Relaxed structures from a DFT study of these cases:
- an O vacancy with added N near the interface of amorphous HfO2 on amorphous In2O3
- an O vacancy near the interface of amorphous HfO2 on amorphous In2O3

They can include metastable forms and reference structures, such as a clean host or a free molecule. Learned potentials proposed many of the starting structures, and made any amorphous part.

A periodic cell (Hf40In52NO157, charge +2, net moment 1 μB), relaxed in r2SCAN:
250
Lattice="11 0 0 0 11 0 0 0 26.2338" pbc="T T T"
O 10.83 9.47 0.016
Hf 7.759 8.112 0.241
O 9.477 7.02 0.285
O 5.743 9.519 0.262
Hf 5.642 5.446 0.376
In 1.898 5.554 0.362
In 9.708 0.184 0.541
O 3.916 6.4 0.487
O 1.054 0.858 0.609
O 10.874 4.585 0.558
O 7.695 0.984 0.673
O 2.599 3.643 1.008
In 4.156 8.355 1.126
O 2.339 9.481 1.255
In 5.81 0.356 1.411
O 3.846 1.216 1.536
In 0.662 2.85 1.645
O 6.582 7.167 1.64
O 8.572 9.504 1.555
In 0.25 8.586 1.928
O 9.868 1.732 1.991
In 7.987 2.906 2.032
O 5.512 4.601 2.167
O 1.258 6.69 2.171
In 10.164 5.734 2.316
In 2.162 0.252 2.475
O 6.178 2.035 2.647
O 8.312 4.879 2.624
In 4.067 3.058 2.716
O 4.184 7.742 3.158
O 0.09 4.15 3.281
In 7.653 9.097 3.333
O 5.842 10.238 3.303
O 0.315 10.265 3.267
O 1.854 2.162 3.352
In 6.662 5.925 3.37
O 9.921 7.606 3.352
In 9.863 0.831 3.896
In 2.514 6.621 3.858
O 3.424 4.651 4.125
O 8.398 2.311 4.155
O 2.892 10.692 4.409
In 6.447 1.077 4.546
O 7.37 7.508 4.542
O 4.455 2.197 4.619
In 1.498 3.805 4.711
In 4.424 9.205 4.684
O 8.232 10.585 4.735
O 6.632 5.062 5.313
O 2.451 8.221 5.294
In 9.406 7.308 5.42
In 1.117 9.908 5.411
O 1.46 5.787 5.625
O 10.657 0.536 5.724
In 8.36 3.7 5.699
In 4.886 3.926 5.764
O 9.618 5.327 5.861
In 3.401 1.02 6.017
O 5.252 10.899 6.119
O 6.684 2.516 6.168
O 4.926 8.084 6.394
O 10.596 8.817 6.404
O 1.309 3.174 6.706
In 8.906 10.182 6.734
In 6.369 6.615 6.875
In 2.962 6.805 6.904
O 8.121 7.919 7.058
O 1.912 0.136 7.176
O 4.557 5.453 7.154
O 4.127 2.577 7.295
In 0.063 4.94 7.309
O 9.518 2.988 7.379
In 0.2 1.543 7.527
In 6.034 1.472 7.768
In 5.397 9.473 8.009
O 7.345 10.746 8.069
O 1.976 5.414 8.325
O 2.31 8.323 8.294
O 10.127 10.911 8.362
O 7.474 5.251 8.489
O 10.544 6.789 8.541
In 2.85 3.533 8.597
In 0.16 8.946 8.663
N 3.264 9.19 8.708
O 4.673 0.356 8.892
O 6.136 7.72 8.96
In 8.34 7.186 9.094
In 8.685 3.47 9.275
O 1.488 2.006 9.354
In 2.561 0.12 9.539
O 6.647 2.514 9.479
O 10.663 4.207 9.544
O 9.394 8.877 9.807
In 6.037 4.615 9.957
In 0.88 5.903 10
In 8.537 10.82 9.98
O 4.078 4.065 10.167
O 1.089 9.841 10.414
O 9.302 1.813 10.575
In 5.476 0.981 10.753
O 6.457 10.066 10.792
In 0.302 2.767 11.059
In 5.619 8 11.057
O 7.845 4.329 11.18
O 7.853 7.298 11.2
O 3.432 7.36 11.156
O 3.493 0.902 11.324
O 1.633 4.644 11.565
O 5.678 5.897 11.608
O 0.391 7.117 11.554
In 3.65 5.363 11.938
In 9.59 8.28 11.895
In 1.917 8.608 11.889
O 8.849 10.307 12.079
O 6.619 1.311 12.399
In 8.216 2.651 12.361
O 10.174 3.683 12.726
In 7.58 5.858 12.727
O 0.978 1.67 12.785
In 3.044 2.134 12.927
O 4.356 3.676 13.116
In 0.144 5.494 13.068
O 5.742 8.638 13.116
In 6.941 10.334 13.088
O 0.121 9.052 13.316
O 9.415 6.771 13.456
O 3.062 9.057 13.543
In 10.112 10.836 13.644
O 9.187 1.652 13.974
O 7.144 3.56 14.113
O 3.914 6.09 14.132
O 1.419 4.091 14.287
O 3.6 1.013 14.577
Hf 0.089 2.653 14.557
O 6.596 6.075 14.552
Hf 4.489 8.099 14.695
O 8.744 9.367 14.658
Hf 5.316 4.342 14.791
O 0.738 6.527 14.799
In 2.173 10.459 14.767
O 6.814 0.373 15.07
O 0.423 0.56 15.144
Hf 10.405 8.036 15.184
Hf 2.38 5.551 15.534
Hf 7.872 2.259 15.567
O 9.626 3.675 15.596
O 1.149 8.904 15.73
O 6.168 8.486 15.79
O 3.517 3.878 15.912
O 3.805 9.782 16.058
Hf 4.86 0.643 16.172
O 5.841 2.642 16.212
O 9.16 6.563 16.269
O 3.317 7.226 16.323
Hf 7.087 6.865 16.432
O 9.061 0.857 16.53
Hf 7.994 10.097 16.456
O 0.842 2.468 16.575
O 5.64 5.383 16.694
O 9.982 9.414 16.897
Hf 9.349 4.755 17.256
Hf 0.024 0.79 17.381
O 7.985 3.262 17.435
O 1.7 5.097 17.383
Hf 2.248 8.583 17.364
O 6.199 10.761 17.456
O 3.603 1.198 17.613
Hf 2.514 3.151 17.631
O 7.771 8.403 17.746
O 1.455 10.454 17.892
Hf 6.191 4.014 17.986
O 0.622 7.531 18.108
O 7.596 5.641 18.232
O 4.348 3.467 18.541
O 10.557 4.484 18.775
Hf 9.876 8.656 18.797
O 8.435 10.415 18.805
O 1.44 1.713 18.944
O 10.018 1.595 19.015
Hf 6.526 9.715 19.109
O 3.128 9.087 19.198
Hf 1.168 5.864 19.341
Hf 2.871 0.195 19.361
O 5.785 7.881 19.361
O 2.08 3.926 19.638
O 3.105 6.299 19.587
O 9.015 7.227 19.894
O 4.925 10.771 19.896
Hf 0.185 2.961 20.106
O 6.09 4.488 20.072
Hf 7.1 6.43 20.186
O 10.457 9.925 20.243
Hf 8.906 0.615 20.418
Hf 4.044 3.705 20.507
Hf 3.984 7.713 20.503
O 7.173 1.823 20.596
O 0.477 7.449 20.638
O 3.618 1.739 20.796
O 7.154 10.259 21.056
O 0.234 4.937 21.187
O 1.879 10.786 21.214
O 9.553 2.503 21.335
O 8.385 5.163 21.267
Hf 5.592 0.805 21.519
O 5.445 6.678 21.481
Hf 0.803 9.124 21.715
Hf 7.409 3.525 21.816
Hf 9.862 6.557 21.807
O 1.043 2.488 21.997
O 3.156 4.738 21.988
O 7.769 7.616 22.004
O 2.757 8.125 22.062
O 5.343 2.882 22.151
O 9.314 0.136 22.373
O 9.995 8.532 22.64
O 4.226 10.946 22.727
Hf 2.455 1.096 22.798
Hf 8.03 9.569 22.879
Hf 1.288 4.463 22.981
O 6.426 4.818 23.206
O 0.658 6.494 23.203
Hf 10.215 1.811 23.262
Hf 6.412 6.851 23.361
O 6.765 0.358 23.502
O 8.23 2.858 23.505
Hf 4.419 4.419 23.607
O 6.128 8.883 23.639
O 2.981 2.833 23.814
O 0.808 0.61 23.857
O 9.23 6.264 23.872
O 4.479 6.486 23.889
O 1.119 9.048 23.85
Hf 2.586 7.352 24
O 10.786 3.659 24.065
O 2.468 5.236 24.501
Hf 5.024 10.369 24.529
Hf 10.454 7.825 24.678
O 8.586 8.977 24.795
O 3.135 0.44 24.876
O 9.322 1.143 24.98
Hf 7.388 1.826 25.052
O 3.458 8.933 25.07
In 9.352 4.716 25.269
O 6.814 6.608 25.389
O 5.471 1.17 25.545
O 4.924 3.917 25.521
Hf 1.69 10.194 25.501
O 1.23 7.314 25.654
In 3.523 2.255 25.876
O 7.768 3.66 26.159

A periodic cell (Hf40In52NO157, charge +2, net moment 1 μB), relaxed in r2SCAN:
250
Lattice="11 0 0 0 11 0 0 0 26.2338" pbc="T T T"
Hf 7.726 8.121 0.227
O 5.813 9.474 0.256
Hf 5.646 5.405 0.359
In 1.852 5.551 0.385
O 9.528 7.134 0.397
In 9.757 0.193 0.481
O 10.813 4.582 0.506
O 3.904 6.354 0.481
O 1.075 0.758 0.584
O 7.676 0.92 0.631
O 2.577 3.604 1.021
O 2.593 9.471 1.208
In 4.312 8.235 1.254
In 5.777 0.323 1.382
In 0.662 2.795 1.546
O 8.697 9.492 1.546
O 3.789 1.206 1.57
O 6.494 7.182 1.61
O 9.839 1.788 1.853
In 10.848 8.475 1.868
In 7.92 2.896 1.968
O 5.465 4.623 2.164
O 1.122 6.729 2.175
In 10.075 5.64 2.357
In 2.194 0.098 2.489
O 6.083 2.039 2.57
In 4.144 3.017 2.701
O 8.186 4.878 2.651
O 0.277 4.182 3.149
O 4.204 7.488 3.256
O 0.267 10.124 3.268
O 5.928 10.215 3.282
O 1.324 1.76 3.381
In 6.507 5.985 3.424
O 9.663 7.542 3.4
In 7.807 9.181 3.36
In 10.108 0.987 3.816
In 2.385 6.337 3.822
O 8.276 2.146 3.942
O 3.264 4.392 4.1
O 2.947 10.465 4.45
In 6.408 1.047 4.501
O 7.098 7.675 4.53
O 4.391 2 4.661
In 4.511 9.007 4.702
In 1.325 3.436 4.76
O 8.53 10.622 4.756
In 1.093 9.526 5.181
O 2.366 7.901 5.25
O 6.279 5.141 5.36
O 10.513 2.186 5.469
In 9.036 7.305 5.456
In 8.627 3.361 5.601
O 9.307 5.296 5.612
O 1.277 5.486 5.591
In 4.745 3.777 5.738
O 6.851 2.431 6.138
O 5.376 10.721 6.073
In 3.304 0.803 6.207
O 10.419 8.772 6.255
O 1.998 2.588 6.588
O 4.722 7.962 6.555
In 8.851 10.12 6.762
O 1.345 10.794 6.847
In 2.634 6.719 7.004
In 10.78 5.111 7.089
In 6.002 6.343 7.114
O 7.806 8.162 7.074
O 4.148 5.24 7.217
In 0.243 1.681 7.431
O 4.414 2.46 7.431
O 9.685 3.306 7.625
In 5.846 9.36 7.718
In 6.191 1.518 7.827
O 7.409 10.833 8.119
O 10.063 0.133 8.214
O 1.577 5.081 8.214
O 10.114 6.623 8.324
N 3.512 0.157 8.412
In 2.966 3.588 8.451
O 1.727 7.801 8.528
In 0.367 9.333 8.484
O 7.265 5.248 8.583
O 4.781 10.978 8.9
In 8.271 7.277 9.049
O 6.036 7.72 8.996
O 1.324 2.274 9.353
In 8.709 3.689 9.446
O 6.604 2.435 9.649
O 9.536 8.987 9.621
In 0.769 6.182 9.75
In 8.629 10.93 9.986
In 2.274 0.594 10.138
O 3.98 4.21 10.146
In 5.968 4.538 10.141
O 10.364 4.649 10.21
O 1.112 9.988 10.506
O 9.322 1.925 10.625
O 6.589 10.127 10.784
In 5.58 0.964 10.933
In 0.304 3.054 11.128
O 7.896 7.435 11.137
In 5.645 8.128 11.081
O 3.537 7.534 11.161
O 7.741 4.337 11.334
O 3.636 1.239 11.505
O 0.441 7.252 11.455
O 1.664 4.843 11.573
O 5.693 6.024 11.622
In 9.678 8.37 11.767
In 3.651 5.507 11.941
In 1.973 8.642 11.909
O 9.006 10.368 12.027
In 8.267 2.682 12.475
O 6.76 1.25 12.551
O 0.972 1.62 12.629
In 7.593 6.018 12.696
O 10.214 3.742 12.926
In 0.143 5.602 12.914
O 4.513 3.792 13.084
O 5.842 8.71 13.146
In 3.009 2.41 13.193
In 7.192 10.301 13.24
In 10.49 0.061 13.29
O 0.19 9.111 13.289
O 9.452 6.886 13.367
O 3.143 9.152 13.537
O 9.272 1.617 14.021
O 3.919 6.17 14.102
O 7.223 3.547 14.22
O 1.638 3.904 14.207
O 6.641 6.104 14.538
O 3.646 1.08 14.643
Hf 0.101 2.699 14.624
O 0.745 6.444 14.731
Hf 4.544 8.144 14.693
O 8.741 9.363 14.651
Hf 5.419 4.368 14.805
In 2.254 10.485 14.837
O 0.512 0.608 15.1
Hf 10.427 8.088 15.109
O 6.894 0.4 15.16
Hf 2.428 5.561 15.499
Hf 7.939 2.241 15.642
O 9.694 3.677 15.677
O 1.208 8.857 15.691
O 6.204 8.492 15.814
O 3.603 3.914 15.905
O 3.876 9.789 16.071
Hf 4.938 0.661 16.207
O 9.206 6.57 16.238
O 5.905 2.644 16.279
O 3.362 7.218 16.314
Hf 7.146 6.884 16.436
Hf 8.078 10.103 16.475
O 9.151 0.857 16.588
O 0.9 2.49 16.604
O 5.72 5.397 16.698
O 10.042 9.375 16.87
Hf 9.392 4.793 17.298
Hf 0.099 0.807 17.392
O 1.757 5.104 17.361
Hf 2.276 8.553 17.363
O 8.052 3.268 17.494
O 6.26 10.753 17.489
O 3.676 1.212 17.641
Hf 2.581 3.168 17.635
O 7.832 8.395 17.757
O 1.532 10.453 17.836
Hf 6.248 4.024 18.001
O 0.668 7.518 18.129
O 7.649 5.657 18.249
O 4.401 3.499 18.549
O 10.618 4.488 18.787
Hf 9.916 8.639 18.791
O 8.498 10.393 18.806
O 1.501 1.7 18.944
O 10.084 1.573 19.033
Hf 6.58 9.683 19.114
O 3.159 9.06 19.184
Hf 2.929 0.174 19.352
Hf 1.224 5.854 19.356
O 5.838 7.848 19.356
O 2.132 3.916 19.633
O 3.162 6.281 19.594
O 9.071 7.211 19.905
O 4.963 10.711 19.91
Hf 0.239 2.946 20.111
O 6.15 4.471 20.096
Hf 7.151 6.417 20.211
O 10.515 9.896 20.239
Hf 8.947 0.596 20.414
Hf 4.096 3.685 20.518
Hf 4.035 7.705 20.498
O 7.211 1.795 20.597
O 0.533 7.416 20.663
O 3.684 1.716 20.771
O 7.199 10.228 21.052
O 0.284 4.91 21.194
O 1.937 10.754 21.196
O 9.586 2.487 21.336
O 8.44 5.139 21.284
Hf 5.628 0.775 21.519
O 5.489 6.671 21.495
Hf 0.857 9.103 21.725
Hf 7.455 3.499 21.814
Hf 9.918 6.531 21.821
O 1.096 2.463 21.973
O 3.203 4.712 21.998
O 7.817 7.581 22.013
O 2.805 8.087 22.057
O 5.384 2.85 22.164
O 9.336 0.106 22.359
O 10.035 8.509 22.651
O 4.259 10.918 22.719
Hf 2.473 1.05 22.799
Hf 8.067 9.537 22.873
Hf 1.334 4.425 22.988
Hf 10.252 1.768 23.242
O 6.461 4.786 23.211
O 0.682 6.449 23.216
Hf 6.456 6.813 23.372
O 6.79 0.34 23.489
O 8.266 2.876 23.53
Hf 4.455 4.371 23.621
O 6.171 8.849 23.634
O 0.811 0.564 23.788
O 2.994 2.797 23.812
O 1.171 9.001 23.844
O 9.262 6.241 23.911
O 4.534 6.427 23.921
Hf 2.632 7.305 23.995
O 10.839 3.598 24.055
O 2.49 5.199 24.519
Hf 5.024 10.309 24.515
Hf 10.493 7.811 24.683
O 8.603 8.952 24.797
O 3.124 0.388 24.857
O 9.32 1.125 24.943
Hf 7.372 1.77 25.028
O 3.539 8.879 24.992
In 9.33 4.591 25.182
O 6.883 6.564 25.403
O 5.442 1.12 25.54
O 4.92 3.859 25.537
O 1.282 7.325 25.649
Hf 1.783 10.066 25.565
In 3.492 2.204 25.875
O 7.715 3.634 26.137
O 10.874 9.459 26.205

A periodic cell (Hf40In52NO157, charge +1), relaxed in r2SCAN:
250
Lattice="11 0 0 0 11 0 0 0 26.2338" pbc="T T T"
Hf 7.707 8.134 0.224
O 5.789 9.505 0.253
Hf 5.591 5.455 0.353
In 1.833 5.564 0.39
O 9.512 7.143 0.373
In 9.729 0.181 0.476
O 10.797 4.586 0.493
O 3.862 6.412 0.481
O 1.065 0.774 0.571
O 7.66 0.885 0.609
O 2.543 3.619 1.021
O 2.575 9.492 1.208
In 4.307 8.277 1.295
In 5.76 0.353 1.39
In 0.628 2.796 1.546
O 3.777 1.231 1.576
O 6.433 7.226 1.591
O 8.669 9.483 1.554
O 9.814 1.759 1.852
In 10.832 8.466 1.855
In 7.927 2.927 1.977
O 5.4 4.666 2.151
O 1.117 6.713 2.183
In 10.03 5.643 2.312
In 2.158 0.123 2.481
O 8.107 4.944 2.542
O 6.099 2.068 2.555
In 4.126 3.052 2.69
O 0.096 4.122 3.161
O 9.64 7.506 3.341
O 4.213 7.551 3.291
O 0.234 10.125 3.25
O 5.871 10.261 3.301
O 1.335 1.809 3.368
In 6.449 6.017 3.41
In 7.747 9.223 3.362
In 10.075 0.976 3.824
In 2.396 6.377 3.838
O 8.3 2.219 3.955
O 3.216 4.432 4.08
In 6.45 1.09 4.524
O 7.08 7.692 4.507
O 2.842 10.506 4.463
O 4.461 2.115 4.623
In 1.235 3.519 4.753
In 4.46 9.078 4.781
O 8.422 10.659 4.769
In 1.052 9.426 5.142
O 6.24 5.197 5.346
O 2.43 7.903 5.269
In 9.009 7.222 5.376
O 10.536 2.029 5.531
O 1.207 5.589 5.566
In 8.694 3.265 5.718
O 9.29 5.234 5.688
In 4.675 3.9 5.753
In 3.34 1.007 6.059
O 10.316 8.739 6.08
O 5.268 10.802 6.116
O 6.912 2.353 6.215
O 1.995 2.805 6.527
O 4.709 8.059 6.638
In 8.775 10.025 6.773
In 10.792 5.185 7.149
In 6.082 6.466 7.095
In 2.667 6.78 7.082
O 7.844 7.943 7.071
O 1.58 9.895 7.145
O 4.208 5.336 7.258
O 4.385 2.509 7.399
N 1.97 0.249 7.502
In 0.306 1.694 7.533
O 9.773 3.303 7.657
In 6.09 1.449 7.854
In 5.548 9.471 7.978
O 10.065 0.026 8.14
O 7.338 10.726 8.144
O 1.599 5.087 8.192
O 10.252 6.753 8.417
In 2.976 3.617 8.476
O 7.326 5.26 8.599
In 0.319 9.063 8.666
O 1.878 7.678 8.765
O 4.673 0.103 9.015
O 6.047 7.739 9.048
In 8.295 7.235 9.088
O 1.463 2.284 9.412
In 8.716 3.625 9.449
In 2.583 0.43 9.625
O 6.66 2.44 9.613
O 9.497 8.965 9.721
In 0.885 6.071 9.861
In 8.635 10.907 9.965
In 6.008 4.537 10.121
O 4.018 4.233 10.156
O 10.415 4.566 10.163
O 1.289 10.012 10.426
O 9.359 1.868 10.62
In 5.545 0.896 10.873
O 6.615 10.061 10.877
In 0.347 2.964 11.117
In 5.69 8.061 11.15
O 7.921 7.362 11.187
O 7.78 4.302 11.329
O 3.59 7.494 11.26
O 3.558 1.159 11.367
O 0.457 7.246 11.502
O 1.691 4.816 11.592
O 5.735 5.954 11.682
In 9.67 8.339 11.843
In 2.01 8.673 11.86
In 3.685 5.469 11.974
O 9.014 10.365 12.045
O 6.711 1.256 12.504
In 8.264 2.636 12.455
In 7.642 5.927 12.738
O 0.94 1.645 12.756
O 10.214 3.728 12.904
In 0.184 5.57 12.963
In 3.022 2.292 13.06
O 4.458 3.74 13.116
O 5.837 8.686 13.203
In 7.163 10.306 13.194
In 10.471 0.053 13.328
O 0.191 9.117 13.316
O 9.474 6.846 13.422
O 3.119 9.124 13.558
O 9.254 1.615 14.03
O 7.197 3.533 14.195
O 1.6 3.966 14.236
O 3.962 6.128 14.158
O 3.635 1.059 14.614
Hf 0.116 2.704 14.619
O 6.684 6.068 14.574
Hf 4.524 8.135 14.713
O 8.721 9.338 14.66
Hf 5.392 4.355 14.811
O 0.757 6.471 14.767
In 2.23 10.474 14.828
O 6.874 0.394 15.14
Hf 10.426 8.082 15.126
O 0.49 0.594 15.151
Hf 2.421 5.55 15.521
Hf 7.926 2.244 15.628
O 9.673 3.682 15.665
O 1.193 8.869 15.723
O 3.586 3.896 15.937
O 6.169 8.47 15.859
O 3.851 9.793 16.085
Hf 4.916 0.657 16.19
O 5.89 2.642 16.273
O 9.212 6.575 16.276
O 3.342 7.219 16.337
Hf 7.134 6.87 16.445
Hf 8.058 10.101 16.461
O 9.121 0.857 16.59
O 0.879 2.497 16.62
O 5.693 5.391 16.713
O 10.031 9.402 16.882
Hf 9.386 4.783 17.294
Hf 0.079 0.794 17.383
O 1.742 5.103 17.381
Hf 2.266 8.556 17.376
O 8.035 3.268 17.488
O 6.241 10.754 17.477
O 3.652 1.207 17.631
Hf 2.567 3.161 17.641
O 7.829 8.399 17.767
O 1.511 10.449 17.87
Hf 6.232 4.016 18.003
O 0.652 7.522 18.145
O 7.635 5.65 18.256
O 4.392 3.474 18.565
O 10.603 4.486 18.796
Hf 9.892 8.642 18.785
O 8.473 10.402 18.812
O 10.069 1.572 19.032
O 1.488 1.698 18.956
Hf 6.562 9.691 19.106
O 3.155 9.061 19.203
Hf 2.912 0.178 19.353
Hf 1.209 5.853 19.36
O 5.827 7.854 19.371
O 2.12 3.916 19.645
O 3.151 6.277 19.603
O 9.066 7.202 19.908
O 4.952 10.735 19.9
Hf 0.227 2.943 20.109
O 6.134 4.474 20.1
Hf 7.14 6.418 20.207
O 10.491 9.89 20.244
Hf 8.933 0.599 20.412
Hf 4.08 3.688 20.525
Hf 4.022 7.7 20.51
O 7.197 1.8 20.598
O 0.53 7.413 20.679
O 3.662 1.72 20.788
O 7.176 10.231 21.053
O 0.27 4.912 21.201
O 1.921 10.755 21.2
O 9.575 2.489 21.333
O 8.422 5.143 21.292
Hf 5.614 0.778 21.519
O 5.478 6.663 21.505
Hf 0.84 9.105 21.726
Hf 7.439 3.501 21.816
Hf 9.905 6.532 21.82
O 1.082 2.465 21.977
O 3.192 4.723 22.007
O 7.801 7.592 22.007
O 2.796 8.083 22.07
O 5.37 2.852 22.169
O 9.321 0.108 22.357
O 10.018 8.511 22.651
O 4.246 10.917 22.717
Hf 2.465 1.055 22.796
Hf 8.048 9.542 22.87
Hf 1.322 4.43 22.992
Hf 10.242 1.769 23.239
O 6.451 4.782 23.223
O 0.658 6.448 23.231
Hf 6.456 6.811 23.374
O 6.775 0.335 23.486
O 8.258 2.869 23.522
Hf 4.443 4.376 23.627
O 6.157 8.845 23.645
O 0.803 0.563 23.788
O 2.979 2.806 23.815
O 1.152 9.002 23.844
O 9.231 6.245 23.901
O 4.533 6.429 23.944
Hf 2.623 7.312 24.008
O 10.825 3.599 24.053
O 2.477 5.207 24.524
Hf 5.013 10.319 24.521
Hf 10.474 7.813 24.679
O 8.587 8.965 24.796
O 3.115 0.401 24.857
O 9.317 1.122 24.937
Hf 7.365 1.766 25.03
O 3.518 8.896 24.983
In 9.308 4.591 25.166
O 6.882 6.561 25.407
O 5.425 1.145 25.532
O 4.891 3.884 25.551
Hf 1.767 10.08 25.557
O 1.261 7.335 25.653
In 3.47 2.217 25.88
O 7.73 3.598 26.124
O 10.86 9.465 26.205

A periodic cell (Hf40In52NO157, charge +1), relaxed in r2SCAN:
250
Lattice="11 0 0 0 11 0 0 0 26.2338" pbc="T T T"
Hf 7.73 8.128 0.231
O 5.778 9.496 0.256
Hf 5.603 5.462 0.351
In 1.843 5.562 0.385
O 9.529 7.141 0.38
In 9.759 0.205 0.5
O 10.812 4.584 0.515
O 3.872 6.408 0.479
O 1.052 0.79 0.576
O 7.684 0.872 0.61
O 2.565 3.624 1.027
O 2.548 9.475 1.175
In 4.293 8.275 1.294
In 5.77 0.351 1.38
O 3.787 1.241 1.562
In 0.652 2.813 1.584
O 6.46 7.218 1.591
O 8.698 9.478 1.554
In 10.878 8.485 1.846
O 9.822 1.791 1.89
In 7.936 2.943 1.981
O 5.449 4.672 2.154
O 1.149 6.732 2.17
In 2.154 0.131 2.429
In 10.086 5.656 2.354
O 6.115 2.07 2.529
O 8.171 4.95 2.565
In 4.148 3.071 2.678
O 0.256 4.196 3.177
O 4.229 7.51 3.281
O 0.218 10.153 3.258
O 5.908 10.262 3.285
O 1.335 1.787 3.407
In 6.507 6.027 3.412
O 9.732 7.539 3.385
In 7.782 9.245 3.363
In 2.398 6.325 3.834
In 10.063 1.004 3.869
O 8.278 2.253 3.984
O 3.26 4.404 4.125
O 2.926 10.455 4.295
In 6.465 1.089 4.505
O 7.14 7.706 4.505
O 4.492 2.107 4.583
In 4.491 9.055 4.729
In 1.265 3.458 4.819
O 8.409 10.675 4.8
In 1.1 9.476 5.121
O 2.376 7.877 5.249
O 6.357 5.179 5.345
In 9.098 7.306 5.403
O 10.495 2.133 5.537
O 1.283 5.503 5.627
In 8.638 3.358 5.732
O 9.363 5.3 5.656
In 4.829 3.835 5.77
In 3.341 0.955 5.937
O 5.202 10.782 6.082
O 6.837 2.411 6.218
O 10.393 8.897 6.219
O 1.934 2.501 6.57
O 4.693 7.998 6.574
In 8.674 10.06 6.845
O 2.08 10.453 6.758
In 2.719 6.685 7.025
In 6.121 6.467 7.08
O 7.894 7.912 7.063
In 10.803 5.213 7.18
O 4.284 5.269 7.241
O 4.34 2.418 7.358
In 0.147 1.665 7.585
O 9.741 3.407 7.66
In 6.057 1.381 7.835
N 1.285 10.808 7.93
In 5.303 9.431 8.001
O 9.484 0.496 8.118
O 7.088 10.577 8.147
O 1.643 5.026 8.202
O 10.314 6.804 8.448
In 2.955 3.487 8.49
O 7.348 5.264 8.6
O 1.952 7.692 8.663
In 0.348 9.015 8.68
O 4.439 0.068 9.019
O 5.99 7.717 9.016
In 8.307 7.26 9.072
O 1.396 2.255 9.434
In 8.728 3.638 9.476
O 6.599 2.38 9.603
O 9.457 9.067 9.616
In 2.401 0.352 9.763
In 0.976 6.064 9.858
In 8.485 10.964 9.972
O 4.006 4.188 10.14
In 5.992 4.524 10.079
O 10.425 4.611 10.183
O 9.329 1.908 10.685
O 1.133 9.958 10.658
In 5.434 0.907 10.87
O 6.52 10.08 10.87
In 0.314 2.981 11.139
O 7.913 7.401 11.144
In 5.644 8.062 11.121
O 7.745 4.301 11.322
O 3.539 7.465 11.26
O 3.471 1.17 11.414
O 0.425 7.23 11.467
O 1.693 4.818 11.605
O 5.722 5.962 11.635
In 9.67 8.369 11.786
In 3.692 5.44 11.976
In 1.977 8.616 11.968
O 8.96 10.359 12.031
O 6.664 1.245 12.478
In 8.217 2.635 12.471
O 0.905 1.645 12.748
In 7.614 5.962 12.704
O 10.19 3.733 12.927
In 0.129 5.577 12.924
In 2.985 2.316 13.117
O 4.47 3.726 13.111
In 10.483 0.06 13.245
O 5.824 8.652 13.189
In 7.122 10.301 13.191
O 0.136 9.093 13.336
O 9.442 6.861 13.381
O 3.121 9.114 13.606
O 9.235 1.59 14.021
O 7.184 3.513 14.21
O 1.617 3.901 14.229
O 3.949 6.107 14.15
O 3.62 1.048 14.636
Hf 0.09 2.679 14.618
O 6.665 6.063 14.554
O 0.742 6.442 14.729
Hf 4.524 8.104 14.723
O 8.676 9.287 14.676
Hf 5.388 4.343 14.813
In 2.216 10.467 14.868
O 6.857 0.378 15.137
O 0.462 0.569 15.128
Hf 10.402 8.072 15.113
Hf 2.401 5.526 15.505
Hf 7.918 2.223 15.636
O 9.66 3.655 15.676
O 1.182 8.834 15.72
O 3.583 3.886 15.936
O 6.155 8.454 15.869
O 3.842 9.773 16.113
Hf 4.911 0.64 16.2
O 5.884 2.622 16.285
O 9.209 6.548 16.262
O 3.329 7.188 16.33
Hf 7.139 6.856 16.433
Hf 8.05 10.08 16.456
O 9.109 0.838 16.591
O 0.875 2.464 16.615
O 5.699 5.38 16.705
O 10.028 9.396 16.88
Hf 9.379 4.764 17.299
Hf 0.065 0.77 17.378
O 1.72 5.079 17.366
Hf 2.263 8.535 17.372
O 8.029 3.249 17.499
O 6.24 10.739 17.481
O 3.652 1.198 17.641
Hf 2.559 3.143 17.637
O 7.83 8.38 17.761
O 1.514 10.436 17.851
Hf 6.228 4.004 18.002
O 0.645 7.504 18.142
O 7.633 5.639 18.252
O 4.384 3.472 18.56
O 10.597 4.467 18.799
Hf 9.889 8.626 18.779
O 8.472 10.382 18.818
O 10.065 1.557 19.029
O 1.484 1.679 18.958
Hf 6.562 9.676 19.108
O 3.141 9.045 19.206
Hf 2.908 0.162 19.351
Hf 1.203 5.836 19.355
O 5.825 7.838 19.366
O 2.117 3.901 19.64
O 3.147 6.261 19.589
O 9.064 7.189 19.906
O 4.95 10.716 19.902
Hf 0.226 2.926 20.108
O 6.133 4.461 20.098
Hf 7.14 6.404 20.206
O 10.5 9.876 20.233
Hf 8.934 0.586 20.412
Hf 4.079 3.676 20.521
Hf 4.021 7.681 20.501
O 7.2 1.787 20.599
O 0.529 7.394 20.674
O 3.665 1.708 20.785
O 7.177 10.22 21.055
O 0.271 4.896 21.2
O 1.922 10.746 21.203
O 9.579 2.474 21.334
O 8.423 5.129 21.289
Hf 5.616 0.766 21.515
O 5.478 6.652 21.503
Hf 0.842 9.09 21.712
Hf 7.442 3.488 21.818
Hf 9.907 6.518 21.818
O 1.085 2.453 21.98
O 3.195 4.716 22.003
O 7.803 7.578 22.007
O 2.796 8.07 22.059
O 5.373 2.843 22.166
O 9.333 0.094 22.357
O 10.021 8.498 22.642
O 4.251 10.912 22.72
Hf 2.474 1.049 22.794
Hf 8.052 9.532 22.869
Hf 1.326 4.42 22.99
Hf 10.25 1.758 23.241
O 6.457 4.774 23.222
O 0.666 6.437 23.223
Hf 6.458 6.805 23.373
O 6.785 0.323 23.488
O 8.265 2.851 23.518
Hf 4.45 4.369 23.623
O 6.159 8.838 23.64
O 0.818 0.553 23.8
O 2.987 2.8 23.812
O 1.151 8.992 23.828
O 9.244 6.233 23.905
O 4.536 6.422 23.942
Hf 2.625 7.302 23.996
O 10.832 3.591 24.058
O 2.482 5.199 24.523
Hf 5.022 10.312 24.521
Hf 10.478 7.807 24.674
O 8.59 8.948 24.79
O 3.128 0.403 24.864
O 9.336 1.114 24.942
Hf 7.384 1.755 25.033
O 3.514 8.895 24.959
In 9.331 4.591 25.186
O 6.892 6.561 25.405
O 5.444 1.141 25.529
O 4.904 3.886 25.55
Hf 1.766 10.079 25.52
O 1.264 7.327 25.641
In 3.489 2.222 25.876
O 7.748 3.592 26.126
O 10.865 9.473 26.192
